Relaxed point defects in GaInO3 (C2/m)

Each is one defect in a periodic cell, named by the atoms that it adds and removes. Nearby atoms may have rearranged, and its site needn't be the most stable one. Unless it was free, the lattice is the bulk crystal's, which may come from another functional.

One interstitial Ga atom (Ga19In18O54, charge +1), loosely relaxed in r2SCAN:
91
Lattice="0 9.6787 0 7.7469 4.8393 -5.8663 -11.7266 0 -5.9264" pbc="T T T"
Ga -5.382 11.291 -10.571
O -4.807 6.451 -10.513
O -4.511 9.641 -10.323
O -4.511 12.939 -10.322
In -2.373 9.67 -9.965
In -2.372 12.91 -9.966
O -0.071 6.448 -9.394
In -3.111 6.455 -9.418
O -6.798 4.819 -9.257
O -6.798 8.079 -9.257
O -0.245 9.655 -9.271
O -0.246 12.924 -9.272
O -6.72 11.289 -9.233
O -2.465 11.291 -8.457
O -2.473 4.737 -8.363
O -2.473 8.171 -8.36
In -6.843 3.233 -7.777
In -6.849 6.451 -7.761
In -6.841 9.67 -7.779
In -0.316 4.823 -7.739
In -0.314 8.082 -7.738
In -0.333 11.291 -7.738
O -4.595 6.449 -7.545
O -4.751 3.195 -7.363
O 1.798 4.845 -7.381
O 1.8 8.064 -7.381
O -4.748 9.707 -7.363
O 1.796 11.293 -7.39
Ga 2.716 6.454 -7.091
Ga 2.712 9.679 -7.107
Ga -3.773 11.293 -7.14
Ga 2.71 12.908 -7.109
Ga -3.813 4.761 -7.022
Ga -3.816 8.138 -7.022
O 5.657 4.794 -6.477
O -0.679 6.454 -6.483
O 5.655 8.112 -6.477
O -0.715 3.215 -6.428
O -7.183 4.826 -6.447
O -7.174 8.078 -6.449
O -0.712 9.691 -6.426
O 5.787 11.292 -6.382
O -7.149 1.611 -6.265
O -9.785 3.111 -5.427
O -9.754 6.448 -5.392
O 3.234 9.665 -5.354
O -9.779 9.772 -5.44
O -3.392 11.292 -5.351
O 3.234 12.916 -5.356
O -3.187 4.872 -5.342
O 3.239 6.451 -5.346
O -3.187 8.032 -5.343
Ga -8.707 1.602 -5.221
Ga -0.152 3.219 -4.69
Ga 6.137 4.759 -4.735
Ga -6.648 4.854 -4.697
Ga -0.195 6.455 -4.711
Ga -6.648 8.05 -4.696
Ga 6.136 8.141 -4.735
Ga -0.152 9.689 -4.688
Ga -6.165 1.613 -4.564
O -5.727 6.452 -4.478
O -5.606 3.33 -4.408
O 0.721 4.847 -4.42
O 0.722 8.061 -4.418
O -5.606 9.573 -4.408
O 0.762 11.293 -4.416
In 2.823 4.84 -4.052
In 2.823 8.061 -4.052
In 2.879 11.291 -4.082
In -3.501 3.259 -4.037
In -3.631 6.452 -4.028
In -3.501 9.646 -4.038
O -1.49 6.453 -3.371
O -1.447 3.218 -3.345
O -1.448 9.686 -3.345
O -3.733 1.613 -2.573
O 2.755 3.193 -2.522
O -3.707 4.86 -2.544
O 2.752 6.452 -2.532
O -3.708 8.047 -2.545
O 2.756 9.71 -2.525
In -1.6 4.869 -1.858
In -1.603 8.036 -1.858
In -1.645 1.614 -1.816
O 0.461 1.61 -1.499
O 0.507 4.847 -1.456
O 0.506 8.05 -1.459
Ga 1.357 3.225 -1.297
Ga 1.355 9.672 -1.305
Ga 1.445 6.449 -1.216

One interstitial Ga atom (Ga19In18O54, charge +4, atomic moments summing to 0.9 μB), loosely relaxed in r2SCAN:
91
Lattice="0 9.6787 0 7.7469 4.8393 -5.8663 -11.7266 0 -5.9264" pbc="T T T"
Ga -5.303 7.959 -10.7
Ga -5.31 11.391 -10.703
O -4.376 6.335 -10.504
O -4.369 13.02 -10.532
O -4.598 9.68 -10.215
In -2.386 9.681 -9.899
In -2.359 6.504 -9.768
In -2.35 12.864 -9.772
O -6.651 7.903 -9.382
O -6.653 11.46 -9.385
O -7.055 4.844 -9.213
O -0.241 6.439 -9.246
O -0.229 9.682 -9.234
O -0.237 12.925 -9.245
O -2.494 4.841 -8.395
O -2.44 8.114 -8.375
O -2.44 11.254 -8.379
In -6.38 9.681 -8.268
In -6.883 3.206 -7.733
In -0.34 4.844 -7.705
In -6.878 6.48 -7.734
In -0.281 8.088 -7.729
In -0.28 11.275 -7.728
O -4.747 3.185 -7.481
O -4.746 6.502 -7.467
O 1.774 4.843 -7.363
O 1.831 8.046 -7.283
O -4.612 9.684 -7.271
O 1.832 11.317 -7.283
Ga -3.89 4.843 -7.151
Ga 2.698 6.427 -7.097
Ga -3.731 8.038 -7.055
Ga 2.726 9.682 -7.081
Ga -3.731 11.332 -7.06
Ga 2.695 12.937 -7.095
Ga -8.643 9.682 -6.691
O -7.333 1.411 -6.486
O -0.75 3.201 -6.476
O -7.236 4.843 -6.475
O 5.87 4.844 -6.451
O -0.751 6.486 -6.474
O 5.827 8.053 -6.481
O -7.335 8.274 -6.483
O 5.826 11.308 -6.484
O -0.582 9.681 -6.396
O -3.397 4.842 -5.403
O -9.804 3.213 -5.319
O 3.351 6.256 -5.32
O -9.795 6.472 -5.316
O -3.228 8.041 -5.325
O -9.853 9.685 -5.346
O 3.257 9.683 -5.327
O -3.232 11.325 -5.328
O 3.352 13.111 -5.319
Ga 4.651 4.846 -5.113
Ga -6.679 1.586 -4.706
Ga -0.247 3.197 -4.746
Ga -6.705 4.842 -4.722
Ga -0.247 6.491 -4.744
Ga -6.676 8.097 -4.706
Ga -0.088 9.684 -4.648
O -5.812 3.205 -4.522
O 0.636 4.844 -4.538
O -5.811 6.478 -4.518
O -5.754 9.682 -4.443
O 0.767 8.025 -4.322
O 0.768 11.342 -4.332
In -3.698 3.248 -4.072
In -3.698 6.437 -4.073
In 2.904 8.045 -4.07
In -3.641 9.683 -4.095
In 2.899 11.319 -4.068
In 2.391 4.843 -3.516
O -1.538 3.274 -3.425
O -1.537 6.414 -3.422
O -1.486 9.68 -3.403
O -3.739 1.601 -2.556
O -3.749 4.842 -2.567
O -3.742 8.085 -2.555
O 3.067 9.68 -2.589
O 2.674 3.059 -2.414
O 2.673 6.628 -2.416
In -1.621 1.664 -2.031
In -1.629 8.023 -2.028
In -1.591 4.84 -1.903
O 0.631 4.841 -1.596
O 0.395 1.496 -1.292
O 0.392 8.185 -1.269
Ga 1.324 3.118 -1.097
Ga 1.333 6.557 -1.094
Ga -0.003 0.025 -0.001

One interstitial Ga atom (Ga19In18O54, charge +2, atomic moments summing to 0.7 μB), loosely relaxed in r2SCAN:
91
Lattice="0 9.6787 0 7.7469 4.8393 -5.8663 -11.7266 0 -5.9264" pbc="T T T"
O -4.807 6.452 -10.567
Ga -5.375 11.29 -10.575
O -4.512 9.632 -10.323
O -4.511 12.947 -10.323
In -2.375 9.673 -9.955
In -2.374 12.907 -9.955
In -3.13 6.454 -9.467
O -0.064 6.451 -9.418
O -6.794 4.835 -9.252
O -6.795 8.066 -9.251
O -0.251 9.656 -9.268
O -0.252 12.926 -9.269
O -6.705 11.291 -9.224
O -2.469 4.784 -8.392
O -2.469 8.124 -8.391
O -2.464 11.291 -8.449
In -6.823 3.247 -7.786
In -6.823 9.656 -7.788
In -0.301 4.825 -7.743
In -6.859 6.451 -7.736
In -0.299 8.08 -7.743
In -0.322 11.292 -7.728
O -4.593 6.455 -7.585
O -4.727 3.212 -7.377
O 1.802 4.839 -7.376
O 1.804 8.064 -7.376
O -4.728 9.696 -7.378
O 1.805 11.291 -7.407
Ga 2.718 6.451 -7.078
Ga 2.721 9.678 -7.095
Ga -3.778 11.293 -7.139
Ga 2.72 12.906 -7.096
Ga -3.796 4.782 -7.033
Ga -3.797 8.128 -7.032
O 5.631 4.788 -6.483
O -0.675 6.453 -6.495
O 5.63 8.114 -6.484
O -0.73 3.222 -6.435
O -7.199 4.815 -6.438
O -7.194 8.089 -6.439
O -0.728 9.683 -6.434
O 5.81 11.289 -6.388
O -7.145 1.612 -6.271
O -9.819 3.043 -5.376
O -9.761 6.45 -5.381
O -9.816 9.853 -5.38
O -3.188 4.872 -5.348
O 3.245 6.45 -5.333
O -3.188 8.032 -5.349
O 3.237 9.667 -5.338
O -3.442 11.291 -5.348
O 3.234 12.912 -5.338
Ga -8.66 1.609 -5.239
Ga -0.152 3.217 -4.697
Ga 6.114 4.754 -4.746
Ga -6.649 4.856 -4.69
Ga -0.195 6.453 -4.72
Ga -6.649 8.05 -4.688
Ga 6.112 8.146 -4.747
Ga -0.151 9.69 -4.695
Ga -6.137 1.614 -4.566
O -5.724 6.453 -4.513
O -5.611 3.335 -4.407
O 0.715 4.846 -4.41
O 0.716 8.06 -4.411
O -5.611 9.571 -4.405
O 0.766 11.292 -4.437
In 2.878 11.289 -4.063
In -3.502 3.263 -4.03
In 2.814 4.838 -4.042
In -3.637 6.452 -4.025
In 2.814 8.062 -4.043
In -3.502 9.641 -4.03
O -1.451 3.212 -3.352
O -1.485 6.451 -3.372
O -1.451 9.688 -3.352
O -3.75 1.612 -2.58
O 2.767 3.189 -2.491
O -3.705 4.864 -2.545
O 2.75 6.451 -2.527
O -3.704 8.04 -2.544
O 2.767 9.71 -2.493
In -1.592 4.865 -1.87
In -1.592 8.036 -1.868
In -1.66 1.612 -1.82
O 0.459 1.608 -1.523
O 0.517 4.838 -1.433
O 0.518 8.058 -1.434
Ga 1.356 3.216 -1.283
Ga 1.357 9.68 -1.285
Ga 1.448 6.448 -1.208

One interstitial In atom (Ga18In19O54, charge +3), loosely relaxed in r2SCAN:
91
Lattice="0 9.6787 0 7.7469 4.8393 -5.8663 -11.7266 0 -5.9264" pbc="T T T"
Ga -5.361 4.813 -10.579
Ga -5.361 11.305 -10.575
O -4.228 6.242 -10.385
O -4.24 9.868 -10.376
O -4.434 12.899 -10.415
In -2.119 6.367 -10.028
In -2.131 9.762 -10.022
In -2.354 12.905 -9.914
In -4.648 8.05 -9.588
O -6.708 4.889 -9.269
O -6.733 8.066 -9.311
O -6.709 11.243 -9.268
O -0.133 6.464 -9.215
O -0.139 9.669 -9.217
O -0.198 12.908 -9.213
O -2.399 4.836 -8.45
O -2.561 8.066 -8.531
O -2.401 11.298 -8.45
In -6.775 3.225 -7.762
In -0.308 4.82 -7.712
In -6.857 6.427 -7.681
In -0.343 8.068 -7.724
In -6.853 9.704 -7.68
In -0.307 11.317 -7.715
O -4.646 3.228 -7.474
O -4.661 6.555 -7.53
O -4.66 9.586 -7.515
O 1.757 8.066 -7.351
O 1.82 4.856 -7.293
O 1.82 11.273 -7.294
Ga -3.761 4.87 -7.178
Ga -3.76 11.267 -7.174
Ga 2.68 6.473 -7.133
Ga 2.68 9.658 -7.135
Ga 2.724 12.904 -7.071
Ga -3.647 8.071 -6.959
O -0.858 6.439 -6.493
O -7.136 8.065 -6.453
O -0.857 9.7 -6.494
O -7.131 1.645 -6.415
O -0.654 3.228 -6.379
O -7.128 4.807 -6.417
O 5.784 4.848 -6.394
O 5.786 11.279 -6.393
O 5.892 8.064 -6.325
O -9.697 3.226 -5.391
O -3.317 4.888 -5.401
O -9.577 6.541 -5.432
O -9.568 9.585 -5.435
O -3.31 11.25 -5.398
O 3.255 6.67 -5.304
O -3.15 8.066 -5.256
O 3.257 9.464 -5.306
O 3.24 12.905 -5.319
Ga 4.52 8.067 -5.207
Ga -0.345 6.391 -4.753
Ga -0.345 9.754 -4.754
Ga -6.553 1.632 -4.677
Ga -6.557 4.821 -4.677
Ga -6.657 8.066 -4.682
Ga -0.077 3.232 -4.65
O 0.486 8.072 -4.633
O -5.657 3.227 -4.391
O 0.776 4.906 -4.441
O -5.725 6.469 -4.421
O -5.722 9.663 -4.425
O 0.776 11.237 -4.439
In -3.531 3.229 -4.118
In 2.905 4.847 -4.041
In -3.641 6.437 -3.997
In -3.639 9.698 -3.997
In 2.905 11.285 -4.039
In 2.233 8.066 -3.651
O -1.431 3.228 -3.343
O -1.518 6.432 -3.327
O -1.518 9.703 -3.327
O -3.689 1.659 -2.512
O 2.814 3.226 -2.533
O -3.689 4.795 -2.512
O 2.765 6.404 -2.498
O -3.718 8.066 -2.518
O 2.765 9.726 -2.499
In -1.551 1.61 -1.834
In -1.55 4.842 -1.834
In -1.601 8.065 -1.823
O 0.64 8.063 -1.699
O 0.562 1.627 -1.495
O 0.562 4.821 -1.495
Ga 1.489 3.224 -1.206
Ga 1.43 6.415 -1.15
Ga 1.432 9.713 -1.15

One interstitial In atom (Ga18In19O54, charge +1), loosely relaxed in r2SCAN:
91
Lattice="0 9.6787 0 7.7469 4.8393 -5.8663 -11.7266 0 -5.9264" pbc="T T T"
Ga -5.443 11.293 -10.605
O -4.853 6.454 -10.524
O -4.575 9.659 -10.328
O -4.574 12.929 -10.329
In -2.436 9.69 -9.908
In -2.436 12.894 -9.91
In -3.093 6.453 -9.557
O -6.808 4.847 -9.258
O 0.147 6.452 -9.33
O -6.806 8.059 -9.258
O -0.272 9.686 -9.272
O -0.273 12.895 -9.272
O -6.744 11.292 -9.247
O -2.428 4.828 -8.391
O -2.43 8.081 -8.389
O -2.491 11.29 -8.404
In -6.782 3.263 -7.821
In -0.252 4.841 -7.796
In -0.251 8.059 -7.797
In -6.782 9.645 -7.822
In -6.845 6.454 -7.739
In -0.328 11.29 -7.73
O -4.587 6.453 -7.561
O -4.669 3.271 -7.436
O -4.67 9.632 -7.434
O 1.803 11.288 -7.378
O 1.831 4.822 -7.309
O 1.832 8.075 -7.31
Ga -3.866 11.291 -7.15
Ga 2.724 6.448 -7.059
Ga 2.733 9.687 -7.061
Ga 2.733 12.888 -7.058
Ga -3.737 4.817 -7.037
Ga -3.738 8.088 -7.035
O -0.741 3.233 -6.455
O 5.634 4.789 -6.501
O -0.663 6.451 -6.507
O 5.633 8.117 -6.5
O -0.735 9.664 -6.457
O -6.695 1.616 -6.391
O -7.207 4.813 -6.444
O -7.203 8.097 -6.444
O 5.769 11.291 -6.419
In -8.536 1.615 -5.372
O -9.804 6.451 -5.358
O -10.028 3.142 -5.32
O -3.162 4.877 -5.337
O 3.253 6.448 -5.312
O -3.161 8.029 -5.335
O 3.25 9.675 -5.307
O -10.02 9.762 -5.326
O -3.805 11.293 -5.293
O 3.25 12.901 -5.306
Ga 6.099 4.759 -4.755
Ga 6.102 8.148 -4.755
Ga -0.162 3.218 -4.721
Ga -6.67 4.87 -4.693
Ga -0.207 6.445 -4.74
Ga -6.67 8.041 -4.69
Ga -0.163 9.669 -4.721
Ga -5.884 1.617 -4.646
O -5.729 6.455 -4.501
O 0.742 11.284 -4.456
O 0.706 4.839 -4.417
O 0.706 8.052 -4.417
O -5.612 3.408 -4.33
O -5.614 9.503 -4.328
In -3.518 3.305 -3.994
In 2.799 4.841 -4.021
In -3.647 6.452 -4.026
In 2.8 8.058 -4.023
In -3.52 9.601 -3.993
In 2.847 11.289 -4.021
O -1.469 3.202 -3.379
O -1.489 6.45 -3.387
O -1.471 9.697 -3.381
O -3.747 1.613 -2.568
O 2.753 3.209 -2.481
O -3.699 4.887 -2.518
O 2.749 6.452 -2.506
O -3.7 8.017 -2.517
O 2.751 9.691 -2.485
In -1.58 4.872 -1.877
In -1.583 8.031 -1.877
In -1.654 1.613 -1.825
O 0.445 1.612 -1.539
O 0.506 4.856 -1.478
O 0.504 8.046 -1.48
Ga 1.341 3.229 -1.255
Ga 1.34 9.673 -1.258
Ga 1.441 6.452 -1.192

One interstitial In atom (Ga18In19O54, charge +2, atomic moments summing to 0.7 μB), loosely relaxed in r2SCAN:
91
Lattice="0 9.6787 0 7.7469 4.8393 -5.8663 -11.7266 0 -5.9264" pbc="T T T"
O -4.852 6.453 -10.558
Ga -5.42 11.291 -10.603
O -4.556 9.644 -10.332
O -4.556 12.939 -10.332
In -2.421 9.683 -9.921
In -2.422 12.901 -9.921
In -3.144 6.454 -9.523
O -6.803 4.849 -9.258
O 0.16 6.452 -9.309
O -6.803 8.056 -9.258
O -0.275 9.677 -9.278
O -0.276 12.907 -9.277
O -6.719 11.291 -9.24
O -2.442 4.82 -8.402
O -2.443 8.088 -8.402
O -2.483 11.29 -8.415
In -6.777 3.262 -7.826
In -0.251 4.834 -7.777
In -0.25 8.066 -7.779
In -6.777 9.644 -7.827
In -6.853 6.454 -7.735
In -0.322 11.29 -7.734
O -4.586 6.452 -7.57
O -4.679 3.257 -7.426
O -4.679 9.648 -7.424
O 1.804 11.288 -7.373
O 1.831 4.82 -7.304
O 1.832 8.076 -7.304
Ga -3.839 11.292 -7.156
Ga 2.725 6.448 -7.056
Ga 2.736 9.688 -7.055
Ga 2.736 12.888 -7.053
Ga -3.746 4.806 -7.032
Ga -3.746 8.098 -7.032
O -0.75 3.227 -6.453
O 5.633 4.786 -6.508
O -0.667 6.451 -6.504
O 5.631 8.119 -6.508
O -0.745 9.671 -6.455
O -6.812 1.614 -6.367
O -7.206 4.805 -6.447
O -7.203 8.103 -6.446
O 5.779 11.291 -6.411
O -9.978 3.119 -5.36
O -9.802 6.452 -5.36
O -9.977 9.784 -5.362
In -8.546 1.612 -5.284
O -3.166 4.875 -5.338
O 3.262 6.449 -5.31
O -3.166 8.032 -5.338
O 3.26 9.674 -5.299
O -3.823 11.294 -5.297
O 3.259 12.904 -5.298
Ga 6.091 4.755 -4.764
Ga 6.091 8.148 -4.764
Ga -5.866 1.616 -4.662
Ga -0.161 3.216 -4.721
Ga -6.668 4.87 -4.694
Ga -0.202 6.446 -4.735
Ga -6.668 8.041 -4.692
Ga -0.162 9.675 -4.721
O -5.732 6.455 -4.508
O 0.751 11.286 -4.454
O 0.709 4.837 -4.409
O 0.709 8.057 -4.41
O -5.619 3.403 -4.338
O -5.619 9.508 -4.338
In -3.52 3.307 -3.99
In 2.802 4.843 -4.022
In -3.648 6.453 -4.027
In 2.803 8.057 -4.024
In -3.522 9.6 -3.99
In 2.856 11.289 -4.022
O -1.468 3.2 -3.378
O -1.49 6.451 -3.389
O -1.47 9.7 -3.379
O -3.756 1.612 -2.575
O 2.767 3.189 -2.458
O -3.703 4.889 -2.519
O 2.749 6.452 -2.505
O -3.704 8.016 -2.519
O 2.767 9.712 -2.461
In -1.589 4.876 -1.882
In -1.59 8.028 -1.882
In -1.66 1.612 -1.83
O 0.449 1.611 -1.543
O 0.502 4.859 -1.472
O 0.501 8.043 -1.473
Ga 1.322 3.234 -1.283
Ga 1.323 9.667 -1.285
Ga 1.441 6.452 -1.195

O in place of one Ga atom (Ga17In18O55, charge +1, atomic moments summing to 1.7 μB), loosely relaxed in r2SCAN:
90
Lattice="0 9.6787 0 7.7469 4.8393 -5.8663 -11.7266 0 -5.9264" pbc="T T T"
Ga -5.453 8.108 -10.559
Ga -5.409 11.303 -10.56
Ga -5.402 4.835 -10.5
O -4.504 9.691 -10.289
O -4.51 12.901 -10.2
O -4.548 6.498 -10.149
In -2.353 9.688 -9.986
In -2.343 12.929 -9.976
In -2.36 6.444 -9.937
O -6.807 8.125 -9.286
O -0.22 9.685 -9.259
O -0.197 12.871 -9.256
O -6.778 4.838 -9.242
O -0.222 6.47 -9.246
O -6.746 11.332 -9.246
O -2.375 4.821 -8.56
O -2.426 8.116 -8.463
O -2.433 11.301 -8.446
In -6.917 3.26 -7.756
In -6.931 6.486 -7.769
In -6.83 9.704 -7.753
In -0.405 4.83 -7.725
O -4.794 6.7 -7.738
In -0.33 8.063 -7.736
In -0.316 11.29 -7.743
O 1.741 4.824 -7.373
O 1.8 8.059 -7.393
O -4.68 9.768 -7.373
O 1.804 11.282 -7.426
Ga -3.764 8.154 -7.19
O -4.641 3.225 -7.077
Ga 2.65 6.423 -7.084
Ga 2.692 9.674 -7.128
Ga -3.613 11.239 -7.051
Ga 2.667 12.908 -7.107
O -3.961 4.475 -6.862
O -7.136 1.651 -6.451
O -0.712 3.203 -6.417
O -7.188 4.861 -6.45
O -0.708 6.458 -6.422
O -7.186 8.094 -6.448
O 5.782 8.066 -6.391
O -0.711 9.679 -6.429
O 5.79 11.28 -6.393
O 5.841 4.834 -6.337
O -3.398 4.607 -5.599
O -9.78 3.212 -5.404
O -9.767 6.467 -5.409
O -3.325 8.002 -5.423
O -9.775 9.702 -5.441
O 3.221 9.691 -5.385
O 3.204 12.906 -5.363
O 3.192 6.45 -5.346
O -3.163 11.243 -5.299
Ga -6.657 1.606 -4.686
Ga -0.196 3.211 -4.668
Ga -6.652 4.827 -4.703
Ga -0.18 6.454 -4.68
Ga -6.641 8.069 -4.704
Ga -0.196 9.68 -4.673
O -5.702 6.435 -4.53
O -5.736 3.22 -4.416
O 0.698 4.831 -4.388
O 0.713 8.068 -4.401
O -5.726 9.68 -4.438
O 0.718 11.285 -4.396
In 2.822 4.836 -4.061
In -3.645 6.45 -4.066
In 2.832 8.084 -4.069
In -3.621 9.62 -4.055
In 2.849 11.293 -4.065
In -3.668 3.11 -3.966
O -1.544 3.225 -3.357
O -1.559 6.423 -3.402
O -1.513 9.649 -3.336
O -3.745 4.824 -2.639
O 2.749 9.699 -2.55
O -3.734 1.543 -2.5
O 2.722 3.227 -2.542
O 2.723 6.457 -2.548
O -3.733 8.047 -2.547
In -1.617 1.593 -1.811
In -1.6 4.833 -1.845
In -1.617 8.061 -1.814
O 0.489 1.614 -1.485
O 0.506 4.839 -1.482
O 0.5 8.06 -1.493
Ga 1.401 3.219 -1.22
Ga 1.408 6.454 -1.225
Ga 1.411 9.68 -1.249

O in place of one Ga atom (Ga17In18O55, charge -1), loosely relaxed in r2SCAN:
90
Lattice="0 9.6787 0 7.7469 4.8393 -5.8663 -11.7266 0 -5.9264" pbc="T T T"
Ga -5.434 8.086 -10.574
Ga -5.398 11.304 -10.565
Ga -5.392 4.846 -10.54
O -4.519 6.479 -10.415
O -4.506 9.688 -10.303
O -4.512 12.908 -10.218
In -2.339 12.966 -9.973
In -2.404 6.464 -9.935
In -2.365 9.702 -9.95
O -6.754 4.845 -9.258
O -6.787 8.132 -9.301
O -0.23 9.707 -9.253
O -6.734 11.336 -9.25
O -0.215 6.506 -9.245
O -0.194 12.869 -9.247
O -2.346 4.868 -8.625
O -2.441 8.134 -8.44
O -2.456 11.319 -8.422
In -0.443 4.846 -7.751
In -6.858 3.286 -7.743
In -6.81 6.5 -7.718
In -0.342 8.079 -7.747
In -6.822 9.699 -7.745
In -0.328 11.308 -7.738
O -4.816 6.664 -7.522
O 1.735 4.83 -7.391
O 1.795 8.072 -7.363
O -4.698 9.744 -7.364
O 1.796 11.287 -7.392
Ga -3.826 8.075 -7.164
Ga 2.636 6.429 -7.094
Ga 2.704 9.684 -7.131
Ga 2.665 12.914 -7.122
O -4.747 3.148 -6.985
Ga -3.681 11.247 -7.045
O -3.708 4.228 -6.834
O -7.162 1.658 -6.457
O -0.672 3.228 -6.409
O 5.794 4.81 -6.375
O -7.263 4.861 -6.426
O -0.67 6.468 -6.417
O -7.305 8.13 -6.432
O 5.747 8.092 -6.408
O -0.675 9.689 -6.424
O 5.802 11.289 -6.398
O -9.764 9.723 -5.476
O -9.79 3.238 -5.393
O -3.506 4.638 -5.437
O -9.811 6.48 -5.385
O 3.186 6.451 -5.352
O -3.231 8.057 -5.401
O 3.229 9.7 -5.383
O 3.196 12.924 -5.369
O -3.139 11.241 -5.302
Ga -6.672 1.628 -4.695
Ga -0.176 3.223 -4.661
Ga -6.649 4.843 -4.706
Ga -0.163 6.46 -4.674
Ga -6.67 8.088 -4.722
Ga -0.181 9.688 -4.669
O -5.753 6.469 -4.463
O -5.735 9.696 -4.457
O -5.767 3.228 -4.354
O 0.724 4.843 -4.37
O 0.732 8.076 -4.388
O 0.739 11.293 -4.407
In -3.659 6.44 -4.163
In 2.864 8.086 -4.061
In -3.621 9.63 -4.056
In 2.869 11.308 -4.064
In -3.66 3.122 -3.983
In 2.859 4.848 -4.035
O -1.549 6.428 -3.409
O -1.515 3.221 -3.346
O -1.495 9.668 -3.332
O -3.732 4.849 -2.622
O -3.737 8.039 -2.562
O 2.758 9.71 -2.571
O -3.736 1.555 -2.501
O 2.751 3.235 -2.536
O 2.772 6.467 -2.532
In -1.599 4.844 -1.859
In -1.61 1.603 -1.792
In -1.618 8.054 -1.847
O 0.511 1.634 -1.539
O 0.523 4.854 -1.486
O 0.51 8.065 -1.511
Ga 1.424 9.693 -1.266
Ga 1.427 3.232 -1.214
Ga 1.444 6.468 -1.222

O in place of one Ga atom (Ga17In18O55, charge -3), loosely relaxed in r2SCAN:
90
Lattice="0 9.6787 0 7.7469 4.8393 -5.8663 -11.7266 0 -5.9264" pbc="T T T"
Ga -5.419 4.82 -10.505
Ga -5.448 8.061 -10.528
Ga -5.411 11.261 -10.534
O -4.533 6.444 -10.39
O -4.492 9.657 -10.264
O -4.525 12.88 -10.246
In -2.3 9.676 -9.994
In -2.344 12.948 -9.974
In -2.44 6.419 -9.861
O -0.135 9.688 -9.356
O -6.804 4.816 -9.258
O -0.25 6.448 -9.265
O -6.86 8.109 -9.316
O -0.168 12.839 -9.274
O -6.768 11.294 -9.241
O -2.426 4.787 -8.551
O -2.45 11.297 -8.47
O -2.419 8.146 -8.448
In -0.276 8.095 -7.828
In -0.296 11.258 -7.801
In -6.95 3.223 -7.736
In -0.507 4.824 -7.706
In -6.824 6.449 -7.731
O -4.846 6.824 -7.654
In -6.84 9.649 -7.741
O 1.719 4.834 -7.412
O 1.808 8.083 -7.353
O -4.712 9.803 -7.362
O 1.82 11.28 -7.424
O -4.851 3.175 -7.2
Ga 2.653 6.439 -7.153
Ga -3.797 8.151 -7.152
Ga 2.733 9.674 -7.157
Ga -3.72 11.342 -7.119
Ga 2.655 12.923 -7.15
O -0.564 6.527 -6.515
O -0.677 9.676 -6.469
O -7.273 1.585 -6.436
O -0.634 3.145 -6.449
O -7.364 4.83 -6.444
O -7.322 8.071 -6.423
O 5.768 8.095 -6.369
O 5.753 4.844 -6.335
O 5.746 11.276 -6.337
O -4.534 4.255 -6.234
O -9.823 3.171 -5.386
O 3.2 6.432 -5.394
O -9.825 6.472 -5.408
O -3.203 8.168 -5.399
O -9.766 9.72 -5.438
O 3.198 9.672 -5.387
O -3.126 11.328 -5.393
O 3.173 12.906 -5.383
O -2.272 5.081 -5.014
Ga -6.44 4.727 -4.85
Ga -6.686 1.553 -4.693
Ga -0.221 3.181 -4.672
Ga -0.456 6.275 -4.718
Ga -6.621 8.003 -4.73
Ga -0.206 9.609 -4.694
O -5.625 6.408 -4.551
O -5.726 9.634 -4.491
In -3.492 3.44 -4.378
O 0.685 4.795 -4.408
O 0.644 7.975 -4.435
O 0.714 11.239 -4.432
O -5.737 3.091 -4.274
In 2.796 4.845 -4.075
In -3.51 6.502 -4.143
In 2.755 8.047 -4.098
In -3.617 9.749 -4.058
In 2.831 11.277 -4.087
O -1.469 3.152 -3.29
O -1.505 9.679 -3.338
O -1.401 6.566 -3.137
O -3.735 1.612 -2.557
O 2.69 3.208 -2.555
O -3.719 4.841 -2.619
O 2.734 6.442 -2.553
O -3.737 8.079 -2.573
O 2.729 9.686 -2.575
In -1.631 4.842 -1.852
In -1.67 1.616 -1.805
In -1.614 8.101 -1.753
O 0.475 1.604 -1.503
O 0.506 4.833 -1.461
O 0.525 8.087 -1.449
Ga 1.381 3.202 -1.206
Ga 1.412 6.458 -1.243
Ga 1.436 9.702 -1.235
